Relaxed structures from a DFT study of interstitial H in amorphous InGaZnO4 (cooled at 3 K/ps)

They can include metastable forms and reference structures, such as a clean host or a free molecule. Learned potentials proposed many of the starting structures, and made any amorphous part.

A periodic cell (Ga24HIn24O96Zn24, charge -1), relaxed in r2SCAN:
169
Lattice="12.854 0 0 0 12.854 0 0 0 12.854" pbc="T T T"
O 0.171 7.819 0.122
In 6.037 11.913 0.317
O 12.48 2.384 0.466
O 5.525 3.341 0.648
O 10.36 0.251 0.741
O 8.126 11.454 0.746
Zn 1.421 6.155 0.76
O 10.52 9.866 0.761
O 1.639 12.751 0.781
Ga 11.936 4.107 0.881
In 11.736 11.502 0.861
Ga 1.719 8.875 1.032
In 5.541 5.543 1.147
O 10.103 7.036 1.059
Ga 11.486 8.327 1.073
O 7.321 6.56 1.198
O 2.496 2.607 1.313
O 0.359 10.106 1.347
In 3.542 0.786 1.361
O 3.387 5.254 1.634
Zn 9.891 1.871 1.719
O 8.043 2.64 1.68
O 2.905 10.205 1.742
Zn 8.724 4.568 1.801
O 0.205 5.164 1.814
In 6.961 8.552 1.834
O 5.503 0.442 1.979
In 0.722 1.537 2.002
O 10.547 3.73 2.034
O 4.917 7.912 2.029
O 5.877 10.488 2.246
O 1.841 7.466 2.256
Zn 8.848 10.938 2.502
In 6.051 2.611 2.605
O 12.473 12.573 2.566
Ga 4.329 9.578 2.658
In 1.389 11.333 2.735
Zn 3.553 6.774 2.915
Zn 2.922 3.921 3.018
O 5.899 4.751 3.039
O 11.777 8.21 2.997
O 8.58 9.04 3.008
O 2.372 0.285 3.172
In 10.041 6.899 3.251
O 10.376 1.322 3.535
O 4.116 2.469 3.489
O 8.563 5.501 3.504
Zn 6.074 12.139 3.483
In 0.388 6.363 3.568
O 0.214 2.612 3.654
O 7.936 12.183 3.782
O 10.464 10.998 3.933
Ga 11.328 12.683 4.029
In 11.281 3.56 4.184
O 11.447 5.62 4.231
Ga 6.871 5.749 4.207
Ga 3.553 1.006 4.402
Ga 11.503 9.451 4.45
O 3.736 9.566 4.428
O 0.468 10.353 4.422
O 6.723 2.058 4.503
O 1.876 4.817 4.457
O 6.676 7.6 4.504
In 8.659 1.561 4.663
O 3.971 6.478 4.712
O 4.597 12.388 4.754
Zn 8.265 8.6 4.909
O 10.121 7.97 5.146
Zn 1.919 9.149 5.114
Zn 1.346 3.023 5.197
O 1.147 7.448 5.174
Zn 8.757 11.389 5.313
O 9.695 3.259 5.459
O 12.269 0.133 5.564
In 4.912 8.105 5.632
O 2.615 1.664 5.813
Ga 2.429 6.205 5.78
O 6.532 5.015 5.86
O 9.338 0.167 6.04
Ga 4.006 11.215 6.043
Zn 6.33 3.096 6.068
O 12.643 3.255 6.313
O 11.579 9.876 6.319
O 8.5 9.857 6.476
O 5.312 10.036 6.522
In 0.216 11.337 6.464
O 2.266 10.599 6.568
Zn 11.859 1.534 6.829
Zn 10.388 6.909 6.754
O 3.32 7.495 7.014
O 1.461 5.525 7.275
Ga 3.577 1.555 7.388
O 5.167 2.412 7.43
O 7.793 2.832 7.446
Ga 6.798 5.845 7.448
O 6.164 7.646 7.423
In 9.579 4.024 7.516
O 11.208 5.396 7.537
Ga 10.156 9.802 7.491
O 3.915 12.53 7.503
Zn 8.871 1.064 7.561
Ga 12.81 4.539 7.611
H 0.328 0.957 7.792
O 8.566 5.982 7.847
In 6.855 9.642 7.857
O 10.498 2.122 8.018
O 10.167 8.16 8.3
O 2.505 2.472 8.528
O 10.084 11.291 8.533
O 6.835 11.626 8.517
Zn 1.529 6.929 8.579
O 0.334 11.444 8.573
In 4.439 7.126 8.707
O 5.611 5.34 8.761
In 2.208 10.616 8.786
Ga 5.118 12.078 8.879
In 6.548 2.258 9.063
O 1.938 8.639 9.31
O 8.385 1.004 9.422
In 0.672 1.75 9.365
O 0.309 3.904 9.42
Zn 3.073 4.052 9.405
Zn 8.522 7.222 9.457
O 4.144 10.671 9.529
Zn 8.445 11.863 9.542
O 2.97 5.923 9.655
O 7.616 9.047 9.693
O 5.115 0.813 9.757
O 9.744 3.867 9.774
Ga 9.96 2.02 9.918
Zn 11.175 7.766 9.937
In 11.542 11.495 10.04
O 0.053 6.773 10.058
O 11.629 1.09 10.217
O 4.754 8.158 10.516
O 1.977 0.601 10.613
O 11.807 9.476 10.61
O 6.766 3.449 10.678
Zn 6.104 5.225 10.683
Ga 3.756 1.156 10.933
Ga 0.281 5.117 10.852
O 3.593 2.962 10.98
O 9.826 6.73 10.963
O 7.211 6.77 11.062
In 0.8 8.686 11.082
Ga 9.969 4.867 11.244
Ga 6.536 8.596 11.174
Ga 3.857 9.749 11.237
O 2.09 10.613 11.197
O 9.495 11.627 11.184
Zn 3.331 6.71 11.448
O 9.502 1.887 11.809
O 12.492 12.102 11.861
Ga 1.507 12.211 11.906
O 11.687 4.689 11.963
O 1.757 5.191 11.987
O 5.509 10.125 12.036
O 4.718 5.55 12.07
O 7.124 0.622 12.22
Zn 11.515 1.255 12.151
O 2.7 8.382 12.282
O 4.161 0.042 12.359
Ga 8.868 0.066 12.431
Zn 9.059 10.122 12.379
In 7.416 2.721 12.462
O 8.723 4.785 12.623
Ga 8.546 6.807 12.599
O 7.834 8.69 12.631
In 3.426 3.898 12.768

A periodic cell (Ga24HIn24O96Zn24, charge -1), relaxed in HSE06:
169
Lattice="12.854 0 0 0 12.854 0 0 0 12.854" pbc="T T T"
O 0.147 7.844 0.122
In 6.03 11.918 0.307
O 12.485 2.373 0.474
O 10.359 0.24 0.731
O 5.534 3.332 0.651
Zn 1.336 6.202 0.718
O 8.114 11.464 0.74
O 10.533 9.879 0.751
O 1.64 12.762 0.775
Ga 11.939 4.089 0.882
In 11.742 11.507 0.854
Ga 1.719 8.889 1.041
In 5.562 5.5 1.141
O 10.086 7.051 1.076
Ga 11.466 8.334 1.083
O 7.285 6.585 1.181
O 2.509 2.605 1.32
O 0.365 10.125 1.345
In 3.541 0.79 1.35
O 3.439 5.244 1.647
Zn 9.882 1.854 1.722
O 8.04 2.632 1.659
Zn 8.736 4.55 1.795
O 0.201 5.159 1.804
In 6.942 8.568 1.807
O 2.887 10.204 1.782
O 5.495 0.455 1.965
In 0.735 1.545 2.004
O 10.555 3.712 2.035
O 4.918 7.956 2.057
O 1.831 7.454 2.232
O 5.859 10.518 2.22
Zn 8.807 10.963 2.512
In 6.063 2.601 2.606
O 12.473 12.581 2.559
Ga 4.331 9.608 2.678
In 1.378 11.349 2.733
Zn 3.561 6.791 2.889
Zn 2.983 3.935 3.037
O 5.933 4.735 3.035
O 11.765 8.218 2.998
O 8.522 9.078 3.001
O 2.371 0.291 3.159
In 10.072 6.873 3.26
O 10.363 1.303 3.537
O 4.14 2.459 3.498
O 8.572 5.511 3.482
Zn 6.066 12.154 3.471
In 0.421 6.331 3.564
O 0.201 2.598 3.658
O 7.922 12.192 3.801
O 10.464 11.004 3.939
Ga 11.335 12.68 4.027
In 11.28 3.552 4.174
O 11.478 5.601 4.204
Ga 6.886 5.743 4.205
Ga 3.55 1.001 4.396
Ga 11.497 9.455 4.44
O 3.746 9.576 4.448
O 0.466 10.363 4.417
O 6.756 2.076 4.496
O 1.892 4.811 4.457
O 6.677 7.577 4.539
In 8.673 1.56 4.678
O 3.955 6.499 4.701
O 4.58 12.378 4.742
Zn 8.264 8.595 4.889
O 1.16 7.447 5.147
O 10.111 7.951 5.134
Zn 1.917 9.157 5.097
Zn 1.344 3.024 5.195
Zn 8.766 11.396 5.318
O 9.72 3.248 5.464
O 12.256 0.114 5.576
In 4.913 8.095 5.636
O 2.637 1.678 5.808
Ga 2.431 6.215 5.781
O 6.547 5.012 5.858
Ga 4.007 11.204 6.037
O 9.322 0.174 6.053
Zn 6.34 3.094 6.073
O 12.663 3.244 6.332
O 11.574 9.867 6.309
O 8.502 9.854 6.474
O 5.302 10.022 6.534
In 0.205 11.323 6.463
O 2.257 10.607 6.571
Zn 11.861 1.536 6.832
Zn 10.364 6.905 6.77
O 3.337 7.478 7.022
O 1.447 5.542 7.267
Ga 3.59 1.556 7.385
O 5.182 2.405 7.439
Ga 6.806 5.851 7.437
O 6.164 7.644 7.424
O 7.801 2.841 7.462
In 9.586 4.018 7.528
O 11.206 5.378 7.518
Ga 10.156 9.796 7.486
O 3.936 12.535 7.481
Zn 8.877 1.087 7.568
Ga 12.814 4.54 7.611
H 0.34 0.938 7.811
O 8.57 5.977 7.844
In 6.856 9.641 7.843
O 10.503 2.129 8.03
O 10.173 8.162 8.303
O 2.521 2.453 8.542
O 10.093 11.273 8.54
O 6.821 11.607 8.531
Zn 1.538 6.919 8.599
O 0.328 11.425 8.565
In 4.454 7.11 8.706
O 5.634 5.351 8.762
In 2.192 10.595 8.772
Ga 5.108 12.079 8.871
In 6.554 2.249 9.067
O 1.926 8.641 9.321
O 8.386 1.005 9.425
In 0.678 1.751 9.366
O 0.326 3.904 9.42
Zn 3.074 4.038 9.43
Zn 8.516 7.22 9.463
O 4.108 10.694 9.525
Zn 8.448 11.863 9.533
O 2.986 5.919 9.655
O 7.596 9.035 9.673
O 5.106 0.813 9.752
O 9.752 3.868 9.789
Ga 9.964 2.023 9.927
Zn 11.179 7.765 9.944
In 11.544 11.48 10.039
O 0.058 6.769 10.073
O 11.637 1.107 10.222
O 4.745 8.166 10.503
O 1.971 0.609 10.622
O 11.823 9.474 10.602
O 6.764 3.431 10.682
Zn 6.114 5.217 10.687
Ga 3.751 1.157 10.932
Ga 0.28 5.11 10.852
O 3.579 2.958 11.013
O 9.822 6.732 10.968
O 7.206 6.777 11.062
In 0.802 8.694 11.088
Ga 6.528 8.601 11.16
Ga 3.848 9.758 11.224
O 2.085 10.611 11.211
O 9.492 11.624 11.179
Ga 9.968 4.874 11.255
Zn 3.353 6.716 11.448
O 9.496 1.88 11.812
O 12.488 12.095 11.854
Ga 1.501 12.213 11.904
O 11.688 4.683 11.967
O 1.753 5.198 11.991
O 5.498 10.133 12.017
O 4.721 5.538 12.076
O 7.122 0.612 12.216
Zn 11.512 1.25 12.153
O 2.683 8.382 12.285
O 4.163 0.052 12.36
Ga 8.867 0.061 12.42
Zn 9.056 10.13 12.396
In 7.398 2.695 12.459
O 8.721 4.804 12.628
Ga 8.528 6.812 12.602
O 7.821 8.699 12.619
In 3.409 3.913 12.783

A periodic cell (Ga24HIn24O96Zn24, charge +1), relaxed in r2SCAN:
169
Lattice="12.854 0 0 0 12.854 0 0 0 12.854" pbc="T T T"
O 0.253 7.863 0.055
In 6.09 11.81 0.42
O 12.606 2.384 0.499
O 5.134 2.764 0.664
In 11.714 11.597 0.75
Ga 11.923 4.067 0.821
Zn 1.223 6.191 0.759
O 1.81 12.778 0.757
O 10.009 12.823 0.809
Ga 1.798 8.858 0.975
O 10.55 9.93 0.979
O 7.889 10.789 0.989
O 10.352 7.172 1.073
In 3.697 0.952 1.242
Ga 11.734 8.516 1.169
In 5.572 5.992 1.277
O 7.463 6.867 1.252
O 0.358 10.087 1.285
O 7.905 2.635 1.424
Zn 9.715 1.741 1.469
O 2.499 2.705 1.461
Zn 8.594 4.519 1.671
O 3.589 5.228 1.74
In 7.077 8.893 1.689
O 10.447 3.604 1.846
O 2.933 10.135 1.774
O 0.033 5.193 1.863
O 5.566 0.369 2.026
In 0.838 1.558 2.05
O 4.963 7.884 2.112
O 1.829 7.44 2.223
O 5.793 10.47 2.446
Zn 9.078 10.91 2.549
O 12.54 12.592 2.459
In 6.043 2.598 2.611
In 1.459 11.353 2.64
O 6.294 4.729 2.78
Ga 4.308 9.499 2.771
Zn 3.46 6.745 3.003
O 2.419 0.321 3.123
Zn 2.923 3.903 3.144
O 11.892 8.162 3.098
O 8.677 8.957 3.12
In 9.946 7.14 3.167
O 10.311 1.23 3.395
O 8.829 5.434 3.433
Zn 6.162 12.085 3.547
In 0.44 6.352 3.621
O 4.204 2.528 3.702
O 0.092 2.507 3.758
In 11.066 3.414 3.853
O 8.045 12.099 3.887
Ga 11.415 12.685 3.903
O 10.586 10.99 4.034
Ga 7.108 5.691 4.13
Ga 3.6 0.956 4.374
O 6.85 2.034 4.423
O 1.843 4.909 4.378
O 11.541 5.41 4.397
O 0.563 10.407 4.405
Ga 11.648 9.422 4.541
O 3.752 9.465 4.526
O 6.809 7.459 4.65
In 8.665 1.279 4.669
O 4.051 6.387 4.739
O 4.665 12.365 4.778
Zn 8.334 8.545 5.024
O 10.262 7.916 5.218
Zn 1.937 9.13 5.189
O 1.196 7.42 5.275
Zn 0.829 2.074 5.434
H 11.564 5.35 5.383
Zn 8.969 11.343 5.417
O 12.293 0.233 5.503
O 9.97 2.891 5.533
In 4.981 7.99 5.688
O 2.493 1.225 5.82
O 6.812 4.883 5.753
Ga 2.481 6.082 5.792
Zn 6.354 3.01 5.961
Ga 4.075 11.18 6.042
O 9.322 0.157 6.283
O 11.765 9.879 6.394
In 0.348 11.428 6.403
Zn 11.084 1.383 6.541
O 8.626 9.8 6.536
O 5.361 9.962 6.504
O 2.334 10.616 6.587
Zn 10.446 6.793 6.828
O 11.365 5.092 7.141
O 3.48 7.278 7.122
O 0.036 2.533 7.151
O 4.951 2.599 7.159
Ga 3.568 1.466 7.301
O 1.543 5.407 7.315
Ga 6.969 5.823 7.3
In 9.557 3.863 7.524
O 6.337 7.6 7.468
Ga 10.302 9.708 7.515
O 4.021 12.492 7.537
O 7.666 2.68 7.554
Ga 0.107 4.336 7.709
O 8.764 5.866 7.687
In 6.886 9.781 7.813
Zn 8.429 0.824 7.916
O 10.237 1.975 8.083
O 7.02 11.945 8.247
O 10.253 8.067 8.353
O 2.563 2.305 8.542
Zn 1.796 7.009 8.476
O 10.243 11.204 8.522
O 0.601 12.032 8.456
O 5.882 5.085 8.629
In 4.732 6.931 8.788
In 2.414 10.838 8.792
In 6.072 2.92 8.92
Ga 5.337 12.283 8.883
In 0.739 1.469 8.997
O 1.939 8.835 9.118
Zn 8.733 7.106 9.337
O 0.577 3.938 9.536
Zn 2.719 4.025 9.477
O 4.373 10.874 9.609
Zn 8.563 11.483 9.603
O 5.191 1.08 9.668
O 3.117 5.927 9.696
O 7.634 9.65 9.707
O 9.857 3.878 9.766
O 8.732 0.67 9.892
Ga 10.091 2.003 9.929
O 11.834 1.057 10.014
O 0.192 6.833 10.035
Zn 11.312 7.845 10.045
In 11.676 11.581 9.995
O 7.109 6.964 10.318
O 2.062 0.583 10.55
O 4.82 8.246 10.451
O 12.024 9.579 10.524
O 6.848 3.454 10.76
Ga 3.778 1.249 10.858
Ga 0.374 5.205 10.883
Zn 6.442 5.298 10.88
O 9.928 6.76 10.932
O 3.59 3.066 11.003
In 0.992 8.712 10.978
Ga 6.657 8.698 11.006
O 2.22 10.65 11.147
Ga 10.01 4.89 11.24
Ga 3.994 9.808 11.221
O 9.777 11.466 11.245
Zn 3.491 6.713 11.477
Ga 9.129 0.228 11.939
Zn 11.967 1.363 11.938
O 10.014 1.911 11.861
O 11.748 4.716 11.94
Ga 1.667 12.244 11.893
O 12.617 12.233 11.852
O 1.841 5.286 12.06
O 4.955 5.588 12.175
O 2.805 8.402 12.242
O 5.592 10.04 12.156
O 4.31 0.12 12.266
O 7.329 0.345 12.291
O 8.06 8.579 12.295
In 6.869 2.334 12.435
Zn 9.152 10.138 12.471
O 8.744 5.063 12.588
In 3.462 3.985 12.85
Ga 8.888 6.958 12.753

A periodic cell (Ga24HIn24O96Zn24, charge +1), relaxed in HSE06:
169
Lattice="12.854 0 0 0 12.854 0 0 0 12.854" pbc="T T T"
In 3.461 3.987 0.018
O 0.239 7.888 0.057
In 6.09 11.82 0.386
O 12.61 2.372 0.512
O 5.135 2.761 0.675
Zn 1.16 6.205 0.749
Ga 11.917 4.046 0.83
In 11.72 11.613 0.759
O 1.823 12.772 0.753
O 10.012 12.825 0.799
Ga 1.794 8.852 0.981
O 10.556 9.961 0.994
O 7.867 10.793 0.988
O 10.335 7.223 1.065
In 3.702 0.95 1.233
O 7.435 6.915 1.217
Ga 11.732 8.544 1.176
In 5.572 6.004 1.286
O 0.359 10.095 1.288
O 7.9 2.632 1.407
Zn 9.703 1.728 1.487
O 2.506 2.689 1.463
Zn 8.602 4.514 1.676
In 7.067 8.911 1.686
O 3.624 5.202 1.762
O 2.915 10.113 1.808
O 10.451 3.584 1.868
O 12.851 5.198 1.867
O 5.563 0.35 1.999
In 0.85 1.552 2.051
O 4.939 7.869 2.121
O 1.81 7.422 2.214
O 5.784 10.444 2.446
O 12.546 12.592 2.462
In 6.053 2.607 2.606
Zn 9.062 10.927 2.552
In 1.457 11.352 2.637
O 6.339 4.737 2.758
Ga 4.303 9.481 2.783
Zn 3.441 6.727 3.005
O 2.416 0.311 3.118
In 9.922 7.192 3.141
O 11.878 8.17 3.099
O 8.653 8.976 3.122
Zn 2.949 3.89 3.156
O 10.308 1.212 3.408
O 8.838 5.483 3.415
Zn 6.156 12.069 3.522
In 0.431 6.335 3.626
O 4.226 2.502 3.687
O 0.091 2.477 3.761
In 11.085 3.401 3.861
O 8.037 12.106 3.895
Ga 11.429 12.684 3.91
O 10.589 10.998 4.041
Ga 7.121 5.7 4.128
Ga 3.606 0.939 4.361
O 6.884 2.071 4.409
O 1.853 4.915 4.364
O 11.573 5.369 4.435
O 0.56 10.411 4.407
O 3.757 9.44 4.536
Ga 11.643 9.429 4.537
In 8.669 1.278 4.671
O 6.802 7.457 4.662
O 4.038 6.391 4.751
O 4.657 12.343 4.759
Zn 8.325 8.545 5.029
O 10.249 7.915 5.205
Zn 1.937 9.13 5.177
O 1.196 7.417 5.257
Zn 0.839 2.069 5.443
H 11.597 5.303 5.416
Zn 8.977 11.355 5.419
O 12.294 0.215 5.517
O 9.979 2.888 5.528
O 6.816 4.894 5.747
In 4.974 7.98 5.697
O 2.526 1.262 5.807
Ga 2.472 6.083 5.79
Zn 6.362 3.021 5.96
Ga 4.081 11.185 6.051
O 9.315 0.17 6.285
O 11.759 9.877 6.388
In 0.342 11.411 6.405
Zn 11.081 1.389 6.536
O 8.623 9.809 6.536
O 5.349 9.951 6.514
O 2.335 10.631 6.588
Zn 10.447 6.782 6.813
O 3.482 7.27 7.131
O 0.052 2.524 7.164
O 4.964 2.616 7.169
O 11.368 5.079 7.156
Ga 3.583 1.485 7.297
O 1.531 5.409 7.304
Ga 6.965 5.823 7.298
In 9.566 3.865 7.533
O 6.33 7.594 7.469
Ga 10.299 9.699 7.513
O 4.048 12.515 7.506
O 7.673 2.692 7.563
Ga 0.112 4.327 7.722
O 8.761 5.853 7.68
In 6.881 9.79 7.801
Zn 8.437 0.84 7.92
O 10.249 1.992 8.085
O 10.258 8.057 8.338
O 7.008 11.941 8.257
O 0.611 12.017 8.447
O 2.564 2.287 8.55
Zn 1.804 6.997 8.485
O 10.253 11.185 8.529
O 5.884 5.09 8.63
In 4.731 6.928 8.786
In 2.396 10.812 8.785
In 6.085 2.926 8.919
Ga 5.325 12.292 8.873
In 0.754 1.431 8.985
O 1.929 8.831 9.126
Zn 8.738 7.079 9.336
O 0.585 3.955 9.544
Zn 2.708 4.013 9.505
O 4.34 10.893 9.589
Zn 8.563 11.478 9.596
O 5.174 1.091 9.655
O 3.128 5.924 9.701
O 7.619 9.649 9.682
O 9.853 3.875 9.783
O 8.751 0.67 9.883
Ga 10.108 2.002 9.926
O 11.853 1.044 10
Zn 11.319 7.845 10.03
In 11.664 11.573 10.007
O 0.198 6.838 10.059
O 7.114 6.957 10.329
O 4.826 8.253 10.437
O 12.036 9.582 10.511
O 2.056 0.582 10.559
O 6.81 3.448 10.775
Ga 3.768 1.254 10.852
Ga 0.377 5.208 10.894
Zn 6.416 5.299 10.888
O 9.937 6.755 10.922
O 3.561 3.063 11.036
In 0.991 8.718 10.981
Ga 6.664 8.698 10.987
O 2.22 10.647 11.149
Ga 10.018 4.895 11.249
Ga 3.993 9.811 11.199
O 9.771 11.47 11.242
Zn 3.483 6.71 11.484
O 10.041 1.897 11.845
Ga 9.138 0.236 11.928
Zn 11.981 1.361 11.932
Ga 1.663 12.237 11.892
O 12.613 12.227 11.858
O 11.753 4.707 11.951
O 1.836 5.289 12.079
O 5.586 10.062 12.129
O 4.945 5.592 12.197
O 2.79 8.404 12.238
O 4.323 0.144 12.26
O 7.339 0.354 12.279
O 8.075 8.597 12.26
In 6.845 2.323 12.437
Zn 9.157 10.153 12.489
O 8.767 5.087 12.605
Ga 8.882 6.98 12.74

A periodic cell (Ga24HIn24O96Zn24, charge +1), relaxed in r2SCAN:
169
Lattice="12.854 0 0 0 12.854 0 0 0 12.854" pbc="T T T"
O 0.236 7.842 0.108
In 6.076 11.814 0.423
O 12.644 2.395 0.48
O 5.103 2.78 0.688
O 1.776 12.817 0.736
Zn 1.335 6.2 0.828
In 11.666 11.596 0.755
O 9.973 12.828 0.813
Ga 11.981 4.079 0.856
O 10.523 9.909 0.934
Ga 1.749 8.877 1.004
O 7.866 10.788 0.985
O 10.31 7.125 1.092
In 3.649 0.93 1.202
O 7.38 6.861 1.205
Ga 11.67 8.486 1.17
O 0.338 10.133 1.249
In 5.498 6.005 1.294
O 7.902 2.664 1.393
Zn 9.745 1.763 1.471
O 2.505 2.711 1.546
Zn 8.648 4.527 1.603
O 3.419 5.318 1.711
In 7.057 8.888 1.685
O 10.472 3.63 1.829
O 2.896 10.167 1.785
O 0.245 5.063 1.915
O 5.508 0.439 2.074
In 0.774 1.59 2.106
O 4.913 7.904 2.127
O 1.767 7.497 2.312
O 5.756 10.508 2.421
O 12.502 12.616 2.463
In 6.08 2.607 2.574
Zn 9.032 10.895 2.563
In 1.402 11.37 2.634
O 6.041 4.729 2.847
Ga 4.277 9.537 2.771
Zn 2.672 4.037 3.035
Zn 3.424 6.844 3.04
O 2.401 0.353 3.093
O 11.861 8.224 3.081
O 8.649 8.922 3.095
In 9.979 7.019 3.227
O 10.28 1.269 3.379
O 8.671 5.395 3.362
Zn 6.118 12.109 3.558
In 0.318 6.352 3.665
O 0.02 2.544 3.801
O 4.127 2.622 3.863
In 11.042 3.584 3.9
O 7.991 12.117 3.875
Ga 11.364 12.721 3.912
O 10.527 11.013 3.997
Ga 7 5.685 4.108
O 11.341 5.601 4.201
Ga 3.476 0.898 4.429
O 6.816 2.055 4.411
O 0.537 10.419 4.389
O 3.708 9.416 4.52
Ga 11.569 9.458 4.507
O 1.754 4.656 4.629
O 6.728 7.459 4.627
In 8.663 1.308 4.659
H 4.391 3.089 4.673
O 3.958 6.315 4.747
O 4.578 12.34 4.769
Zn 8.283 8.532 4.984
O 10.21 7.968 5.214
Zn 1.866 9.122 5.155
O 1.206 7.364 5.255
Zn 1.099 2.849 5.388
Zn 8.894 11.366 5.427
O 12.174 0.185 5.525
O 9.946 2.938 5.542
O 6.727 4.892 5.742
In 4.927 7.959 5.691
O 2.451 1.442 5.82
Ga 2.447 6.062 5.873
Zn 6.516 2.997 6.027
Ga 4.022 11.154 6.065
O 9.237 0.173 6.27
O 11.735 9.872 6.363
In 0.284 11.445 6.391
Zn 11.227 1.556 6.487
O 8.573 9.795 6.507
O 5.309 9.946 6.506
O 2.278 10.608 6.585
Zn 10.543 6.725 6.681
O 0.098 2.641 7.104
O 4.967 2.606 7.086
O 3.464 7.262 7.139
Ga 3.564 1.5 7.299
Ga 6.941 5.823 7.288
O 11.324 5.129 7.381
O 1.523 5.423 7.399
O 6.3 7.598 7.457
Ga 10.262 9.668 7.472
O 3.978 12.514 7.505
O 7.683 2.696 7.614
In 9.569 3.892 7.571
O 8.728 5.863 7.645
Ga 0.064 4.387 7.816
In 6.858 9.77 7.799
Zn 8.493 0.839 7.911
O 10.292 1.988 8.059
O 6.975 11.921 8.249
O 10.251 8.023 8.289
O 0.565 12.036 8.449
Zn 1.78 7.017 8.544
O 10.206 11.159 8.506
O 2.581 2.315 8.574
O 5.849 5.078 8.611
In 4.732 6.925 8.808
In 2.349 10.834 8.803
In 6.031 2.936 8.912
Ga 5.296 12.277 8.859
In 0.738 1.47 8.952
O 1.924 8.833 9.165
Zn 8.736 7.073 9.288
Zn 2.691 4.036 9.524
O 5.149 1.088 9.629
O 0.576 3.933 9.607
O 4.309 10.894 9.603
Zn 8.53 11.481 9.579
O 3.12 5.93 9.726
O 7.605 9.645 9.696
O 9.834 3.862 9.8
O 8.738 0.681 9.871
Ga 10.113 1.998 9.917
O 11.851 1.065 10
Zn 11.294 7.842 9.975
In 11.634 11.571 9.975
O 0.182 6.837 10.066
O 7.087 6.962 10.282
O 2.043 0.548 10.527
O 4.797 8.251 10.468
O 11.998 9.572 10.511
Ga 3.746 1.228 10.833
O 6.78 3.461 10.764
Ga 0.359 5.221 10.933
Zn 6.457 5.314 10.923
O 9.913 6.767 10.913
O 3.547 3.037 11.035
In 0.951 8.713 11.024
Ga 6.641 8.696 10.992
Ga 10.015 4.907 11.245
Ga 3.965 9.82 11.223
O 2.184 10.642 11.174
O 9.738 11.473 11.228
Zn 3.477 6.733 11.495
O 12.566 12.23 11.846
Ga 9.119 0.237 11.938
Zn 11.98 1.371 11.93
O 10.03 1.896 11.854
Ga 1.602 12.237 11.887
O 11.736 4.753 11.992
O 1.838 5.293 12.076
O 5.567 10.058 12.149
O 4.923 5.576 12.195
O 4.335 0.133 12.255
O 7.314 0.355 12.296
O 2.777 8.402 12.281
O 8.033 8.58 12.287
In 6.832 2.334 12.421
Zn 9.121 10.141 12.45
O 8.695 5.073 12.545
Ga 8.856 6.964 12.751
In 3.434 3.984 12.852
